Relaxed structures from a DFT study of SiN adsorbed on Al/Co-terminated CoAl(110)

They can include metastable forms and reference structures, such as a clean host or a free molecule. Learned potentials proposed many of the starting structures, and made any amorphous part.

A slab (Al32Co32NSi), relaxed in rev-vdW-DF2 with the first 32 atoms held:
66
Lattice="9.8332 0 0 -3.2777 9.2708 0 0 0 22.5" pbc="T T F"
Al 0 0 6
Co 2.458 0 6
Al 4.917 0 6
Co 7.375 0 6
Co -0.819 2.318 6
Al 1.639 2.318 6
Co 4.097 2.318 6
Al 6.555 2.318 6
Al -1.639 4.635 6
Co 0.819 4.635 6
Al 3.278 4.635 6
Co 5.736 4.635 6
Co -2.458 6.953 6
Al 0 6.953 6
Co 2.458 6.953 6
Al 4.917 6.953 6
Co 0.819 1.159 8.007
Al 3.278 1.159 8.007
Co 5.736 1.159 8.007
Al 8.194 1.159 8.007
Al 0 3.477 8.007
Co 2.458 3.477 8.007
Al 4.917 3.477 8.007
Co 7.375 3.477 8.007
Co -0.819 5.794 8.007
Al 1.639 5.794 8.007
Co 4.097 5.794 8.007
Al 6.555 5.794 8.007
Al -1.639 8.112 8.007
Co 0.819 8.112 8.007
Al 3.278 8.112 8.007
Co 5.736 8.112 8.007
Al 0.001 0.008 9.996
Co 2.464 0 10.005
Al 4.921 0.01 10.012
Co 7.363 0 10.014
Al 1.628 2.33 10.023
Co 4.102 2.318 10.021
Al 6.557 2.318 10.029
Co 9.005 2.318 10.005
Co 0.819 4.649 10.018
Al 3.272 4.639 10.002
Co 5.739 4.629 9.996
Al 8.192 4.628 10.009
Al -0.009 6.946 10.001
Al 4.923 6.947 10.002
Co -2.456 6.95 9.989
Co 2.446 6.952 10.022
Co 0.771 1.159 11.935
Co 2.448 3.545 11.944
Co 4.143 5.739 11.903
Co -0.826 5.782 11.917
Co 5.772 8.129 11.906
Co 0.733 8.187 11.918
Co 5.69 1.147 12.025
Co 7.375 3.485 11.951
Al 3.185 1.222 12.118
Al 6.566 5.803 12.139
Al -1.663 8.122 12.125
Al 3.382 8.058 12.077
Al 8.166 1.158 12.162
Al 0.002 3.479 12.162
Al 4.922 3.472 12.156
Al 1.656 5.869 12.317
N 1.961 7.489 13.336
Si 1.77 9.157 13.822

A slab (Al32Co32NSi), relaxed in rev-vdW-DF2 with the first 32 atoms held:
66
Lattice="9.8332 0 0 -3.2777 9.2708 0 0 0 22.5" pbc="T T F"
Al 0 0 6
Co 2.458 0 6
Al 4.917 0 6
Co 7.375 0 6
Co -0.819 2.318 6
Al 1.639 2.318 6
Co 4.097 2.318 6
Al 6.555 2.318 6
Al -1.639 4.635 6
Co 0.819 4.635 6
Al 3.278 4.635 6
Co 5.736 4.635 6
Co -2.458 6.953 6
Al 0 6.953 6
Co 2.458 6.953 6
Al 4.917 6.953 6
Co 0.819 1.159 8.007
Al 3.278 1.159 8.007
Co 5.736 1.159 8.007
Al 8.194 1.159 8.007
Al 0 3.477 8.007
Co 2.458 3.477 8.007
Al 4.917 3.477 8.007
Co 7.375 3.477 8.007
Co -0.819 5.794 8.007
Al 1.639 5.794 8.007
Co 4.097 5.794 8.007
Al 6.555 5.794 8.007
Al -1.639 8.112 8.007
Co 0.819 8.112 8.007
Al 3.278 8.112 8.007
Co 5.736 8.112 8.007
Co 2.446 0.017 9.993
Al 4.911 0.003 9.979
Al 9.829 0.003 10.015
Co -0.805 2.317 9.998
Al 1.649 2.335 10.048
Co 4.107 2.335 10.028
Al 6.576 2.303 10.02
Co 0.814 4.634 10.007
Al 3.273 4.639 10.01
Co 5.723 4.62 10.028
Al 8.19 4.64 9.979
Al 4.904 6.938 10.048
Al -0.023 6.969 10.013
Co 2.458 6.959 10.007
Co 7.355 6.959 9.993
Co 4.103 9.257 9.998
Co 5.722 1.063 11.912
Co 7.461 3.522 11.912
Co -0.901 5.78 11.917
Co 0.805 8.194 11.917
Co 0.801 1.154 11.954
Co 2.466 3.625 12.037
Co 3.96 5.738 12.037
Co 5.734 8.131 11.954
Al 3.256 1.208 12.118
Al 8.168 1.178 12.132
Al 6.502 5.799 12.118
Al 1.485 5.903 12.059
Al -1.638 8.111 12.128
Al 5.121 3.332 12.189
Al 0.035 3.491 12.168
Al 3.275 8.074 12.168
N 3.923 4.178 13.27
Si 2.754 5.007 14.169
